Relaxed structures: Immm CsO(011) on R-3c Al2O3(01-12)

5 cells of CsO(011) on 4 of Al2O3(01-12), with [01-1] along [2-1-10]; the film is strained by −3.5% and −4.4% in the plane and +6.0% along its normal. The learned potential PET-MAD placed the film on the substrate, for up to three pairs of terminations. DFT then relaxed up to 6 Å on each side of the interface, with the rest of the substrate held and the rest of the film rigid, and the same atoms of each slab alone.

The interface (80 Al, 40 Cs and 160 O atoms), relaxed in r2SCAN+rVV10:
280
Lattice="-9.4981 0 0 -4.7491 -10.229 0 0 0 50.4" pbc="T T F"
O -11.106 -9.212 6.509
O -6.357 -9.212 6.509
O -10.264 -6.654 6.511
O -5.515 -6.654 6.511
O -11.106 -4.097 6.509
O -6.357 -4.097 6.509
O -5.515 -1.54 6.511
O -0.766 -1.54 6.511
Al -9.633 -10.106 6.918
Al -4.884 -10.106 6.918
Al -11.737 -7.549 6.918
Al -6.988 -7.549 6.918
Al -9.633 -4.992 6.918
Al -4.884 -4.992 6.918
Al -6.988 -2.434 6.918
Al -2.239 -2.434 6.918
O -13.317 -8.632 7.424
O -8.568 -8.632 7.424
O -8.053 -6.075 7.424
O -3.304 -6.075 7.424
O -8.568 -3.517 7.424
O -3.819 -3.517 7.424
O -8.053 -0.961 7.424
O -3.304 -0.961 7.424
Al -11.89 -9.755 8.199
Al -7.141 -9.755 8.199
Al -9.48 -7.197 8.2
Al -4.731 -7.197 8.2
Al -7.141 -4.64 8.199
Al -2.392 -4.64 8.199
Al -9.48 -2.083 8.2
Al -4.731 -2.083 8.2
O -11.137 -7.938 8.649
O -6.388 -7.938 8.649
O -10.233 -5.38 8.649
O -5.484 -5.38 8.649
O -6.388 -2.823 8.649
O -1.639 -2.823 8.649
O -5.484 -0.265 8.649
O -0.735 -0.265 8.649
O -12.609 -9.668 9.925
O -7.86 -9.668 9.925
O -8.762 -7.111 9.926
O -4.013 -7.111 9.926
O -7.86 -4.553 9.925
O -3.111 -4.553 9.925
O -8.762 -1.997 9.926
O -4.013 -1.997 9.926
Al -11.872 -7.881 10.311
Al -7.122 -7.881 10.311
Al -9.499 -5.324 10.312
Al -4.75 -5.324 10.312
Al -7.122 -2.767 10.311
Al -2.373 -2.767 10.311
Al -9.499 -0.209 10.312
Al -4.75 -0.209 10.312
O -10.418 -8.996 11.019
O -5.669 -8.996 11.019
O -10.953 -6.438 11.019
O -6.203 -6.438 11.019
O -10.418 -3.881 11.019
O -5.669 -3.881 11.019
O -6.203 -1.324 11.019
O -1.454 -1.324 11.019
Al -11.873 -10.111 11.727
Al -7.124 -10.111 11.727
Al -9.498 -7.553 11.727
Al -4.749 -7.553 11.727
Al -7.124 -4.996 11.727
Al -2.375 -4.996 11.727
Al -9.498 -2.439 11.727
Al -4.749 -2.439 11.727
O -12.6 -8.32 12.082
O -7.851 -8.32 12.082
O -8.771 -5.763 12.082
O -4.022 -5.763 12.082
O -7.851 -3.206 12.082
O -3.102 -3.206 12.082
O -8.771 -0.649 12.082
O -4.022 -0.649 12.082
O -11.145 -10.023 13.428
O -6.396 -10.023 13.428
O -10.225 -7.466 13.428
O -5.476 -7.466 13.428
O -11.145 -4.909 13.428
O -6.396 -4.909 13.428
O -10.225 -2.352 13.428
O -5.476 -2.352 13.428
Al -11.873 -8.233 13.783
Al -7.124 -8.233 13.783
Al -9.498 -5.676 13.783
Al -4.749 -5.676 13.783
Al -7.124 -3.119 13.783
Al -2.375 -3.119 13.783
Al -9.498 -0.561 13.783
Al -4.749 -0.561 13.783
O -13.327 -9.348 14.491
O -8.578 -9.348 14.491
O -8.044 -6.791 14.491
O -3.295 -6.791 14.491
O -8.578 -4.234 14.491
O -3.829 -4.234 14.491
O -8.044 -1.676 14.491
O -3.295 -1.676 14.491
Al -9.498 -7.906 15.199
Al -4.749 -7.906 15.199
Al -11.873 -5.348 15.199
Al -7.124 -5.348 15.199
Al -9.498 -2.791 15.199
Al -4.749 -2.791 15.199
Al -7.124 -0.234 15.199
Al -2.374 -0.234 15.199
O -11.145 -8.673 15.554
O -6.396 -8.673 15.554
O -10.225 -6.116 15.554
O -5.476 -6.116 15.554
O -11.145 -3.558 15.554
O -6.396 -3.558 15.554
O -5.476 -1.001 15.554
O -0.727 -1.001 15.554
O -8.771 -7.818 16.899
O -4.022 -7.818 16.899
O -7.851 -5.261 16.899
O -3.102 -5.261 16.899
O -8.771 -2.704 16.899
O -4.022 -2.704 16.899
O -7.851 -0.147 16.899
O -3.102 -0.147 16.899
Al -11.873 -8.586 17.255
Al -7.124 -8.586 17.255
Al -9.498 -6.028 17.255
Al -4.749 -6.028 17.255
Al -7.124 -3.471 17.255
Al -2.375 -3.471 17.255
Al -9.498 -0.914 17.255
Al -4.749 -0.914 17.255
O -10.419 -9.703 17.95
O -5.669 -9.703 17.952
O -10.952 -7.145 17.951
O -6.202 -7.145 17.951
O -10.418 -4.588 17.951
O -5.669 -4.588 17.952
O -6.203 -2.031 17.951
O -1.454 -2.031 17.951
Al -9.497 -8.262 18.661
Al -4.748 -8.261 18.661
Al -11.872 -5.704 18.662
Al -7.123 -5.705 18.662
Al -9.497 -3.147 18.661
Al -4.749 -3.147 18.661
Al -7.123 -0.59 18.661
Al -2.374 -0.59 18.663
O -12.606 -9.031 19.055
O -7.857 -9.031 19.056
O -8.764 -6.474 19.055
O -4.014 -6.473 19.055
O -7.857 -3.918 19.056
O -3.107 -3.915 19.055
O -8.764 -1.359 19.055
O -4.014 -1.359 19.056
O -10.228 -8.21 20.33
O -5.479 -8.207 20.331
O -6.392 -5.655 20.333
O -11.137 -5.649 20.33
O -10.229 -3.093 20.33
O -5.479 -3.095 20.33
O -6.388 -0.537 20.329
O -1.645 -0.538 20.334
Al -7.134 -8.952 20.777
Al -11.883 -8.948 20.776
Al -9.482 -6.393 20.776
Al -4.736 -6.389 20.776
Al -7.134 -3.84 20.776
Al -2.385 -3.83 20.776
Al -9.488 -1.276 20.776
Al -4.731 -1.276 20.778
O -13.314 -10.069 21.544
O -12.8 -7.51 21.545
O -8.052 -7.514 21.548
O -8.565 -4.956 21.548
O -3.815 -4.952 21.544
O -8.052 -2.399 21.542
O -8.566 -10.069 21.551
O -3.303 -2.397 21.551
Al -9.622 -8.594 22.064
Al -4.867 -8.59 22.058
Al -11.746 -6.029 22.061
Al -6.997 -6.042 22.074
Al -9.617 -3.479 22.06
Al -4.872 -3.477 22.06
Al -6.999 -0.925 22.056
Al -2.248 -0.918 22.082
O -11.101 -9.487 22.47
O -6.348 -9.48 22.464
O -10.267 -6.926 22.462
O -5.511 -6.927 22.476
O -11.099 -4.367 22.471
O -6.351 -4.371 22.465
O -10.261 -1.811 22.469
O -5.517 -1.813 22.467
Cs -5.973 -8.867 25.616
Cs -5.964 -4.787 25.647
Cs -10.75 -2.792 25.611
Cs -5.991 -0.685 25.62
Cs -10.756 -6.851 25.662
O -7.935 -6.837 26.443
O -3.176 -0.706 26.392
O -12.669 -8.888 26.508
O -3.182 -4.803 26.506
O -7.92 -2.749 26.461
O -2.087 -0.707 27.401
O -11.576 -8.895 27.518
O -6.848 -6.841 27.455
O -11.587 -4.795 27.515
O -6.828 -2.743 27.472
Cs -8.743 -8.899 28.255
Cs -4.013 -6.849 28.296
Cs -8.749 -4.79 28.269
Cs -4.003 -2.726 28.266
Cs -8.765 -0.717 28.264
Cs -11.52 -8.886 30.822
Cs -6.771 -6.84 30.822
Cs -11.52 -4.794 30.822
Cs -6.771 -2.748 30.822
Cs -2.022 -0.703 30.822
O -8.658 -8.861 31.575
O -3.909 -6.815 31.575
O -8.658 -4.769 31.575
O -3.909 -2.723 31.575
O -8.658 -0.677 31.575
O -7.639 -8.868 32.682
O -12.388 -6.823 32.682
O -7.639 -4.777 32.682
O -2.889 -2.731 32.682
O -7.639 -0.685 32.682
Cs -4.779 -8.853 33.434
Cs -9.528 -6.808 33.434
Cs -4.779 -4.762 33.434
Cs -9.528 -2.716 33.434
Cs -4.779 -0.67 33.434
Cs -7.52 -8.886 35.972
Cs -12.269 -6.84 35.972
Cs -7.52 -4.794 35.972
Cs -2.771 -2.748 35.972
Cs -7.52 -0.703 35.972
O -4.658 -8.861 36.725
O -9.407 -6.815 36.725
O -4.658 -4.769 36.725
O -9.407 -2.723 36.725
O -4.658 -0.677 36.725
O -13.137 -8.868 37.832
O -8.388 -6.823 37.832
O -3.639 -4.777 37.832
O -8.388 -2.731 37.832
O -3.639 -0.685 37.832
Cs -10.277 -8.853 38.585
Cs -5.528 -6.808 38.585
Cs -10.277 -4.762 38.585
Cs -5.528 -2.716 38.585
Cs -0.779 -0.67 38.585
Cs -13.024 -8.875 41.147
Cs -8.275 -6.829 41.147
Cs -3.526 -4.783 41.147
Cs -8.275 -2.737 41.147
Cs -3.526 -0.692 41.147
O -10.191 -8.877 41.913
O -5.442 -6.831 41.913
O -10.191 -4.785 41.913
O -5.442 -2.739 41.913
O -0.693 -0.694 41.913
O -9.128 -8.874 42.974
O -4.379 -6.829 42.974
O -9.128 -4.783 42.974
O -4.379 -2.737 42.974
O -9.128 -0.691 42.974
Cs -6.239 -8.873 43.826
Cs -10.989 -6.827 43.826
Cs -6.239 -4.782 43.826
Cs -1.49 -2.736 43.826
Cs -6.239 -0.69 43.826

The strained slab of Immm CsO(011) alone (40 Cs and 40 O atoms), relaxed in r2SCAN+rVV10:
80
Lattice="-9.4981 0 0 -4.7491 -10.229 0 0 0 32" pbc="T T F"
Cs -6.02 -8.881 6.912
Cs -10.774 -6.835 6.908
Cs -6.023 -4.788 6.901
Cs -1.277 -2.741 6.907
Cs -6.018 -0.693 6.908
O -12.663 -8.879 7.747
O -7.914 -6.832 7.741
O -3.166 -4.787 7.74
O -7.911 -2.74 7.737
O -3.164 -0.694 7.747
O -6.809 -2.742 8.746
O -11.56 -8.879 8.757
O -6.812 -6.831 8.751
O -11.562 -4.787 8.75
O -2.062 -0.696 8.757
Cs -8.734 -8.875 9.572
Cs -3.987 -6.83 9.571
Cs -8.734 -4.783 9.565
Cs -3.987 -2.741 9.571
Cs -8.732 -0.698 9.571
Cs -11.489 -8.876 12.126
Cs -6.74 -6.83 12.126
Cs -11.489 -4.784 12.126
Cs -6.74 -2.739 12.126
Cs -1.991 -0.693 12.126
O -8.627 -8.851 12.879
O -3.878 -6.805 12.879
O -8.627 -4.759 12.879
O -3.878 -2.713 12.879
O -8.627 -0.668 12.879
O -7.607 -8.859 13.985
O -12.356 -6.813 13.985
O -7.607 -4.767 13.985
O -2.858 -2.721 13.985
O -7.607 -0.675 13.985
Cs -4.747 -8.844 14.738
Cs -9.497 -6.798 14.738
Cs -4.747 -4.752 14.738
Cs -9.497 -2.706 14.738
Cs -4.747 -0.66 14.738
Cs -7.489 -8.876 17.276
Cs -12.238 -6.83 17.276
Cs -7.489 -4.784 17.276
Cs -2.74 -2.739 17.276
Cs -7.489 -0.693 17.276
O -4.627 -8.851 18.029
O -9.376 -6.805 18.029
O -4.627 -4.759 18.029
O -9.376 -2.713 18.029
O -4.627 -0.668 18.029
O -13.105 -8.859 19.135
O -8.357 -6.813 19.135
O -3.607 -4.767 19.135
O -8.357 -2.721 19.135
O -3.607 -0.675 19.135
Cs -10.246 -8.844 19.888
Cs -5.497 -6.798 19.888
Cs -10.246 -4.752 19.888
Cs -5.497 -2.706 19.888
Cs -0.748 -0.66 19.888
Cs -12.992 -8.865 22.45
Cs -8.243 -6.819 22.45
Cs -3.494 -4.773 22.45
Cs -8.243 -2.728 22.45
Cs -3.494 -0.682 22.45
O -10.16 -8.867 23.216
O -5.411 -6.821 23.216
O -10.16 -4.775 23.216
O -5.411 -2.73 23.216
O -0.662 -0.684 23.216
O -9.097 -8.864 24.278
O -4.348 -6.819 24.278
O -9.097 -4.773 24.278
O -4.348 -2.727 24.278
O -9.097 -0.681 24.278
Cs -6.208 -8.864 25.129
Cs -10.957 -6.818 25.129
Cs -6.208 -4.772 25.129
Cs -1.459 -2.726 25.129
Cs -6.208 -0.68 25.129
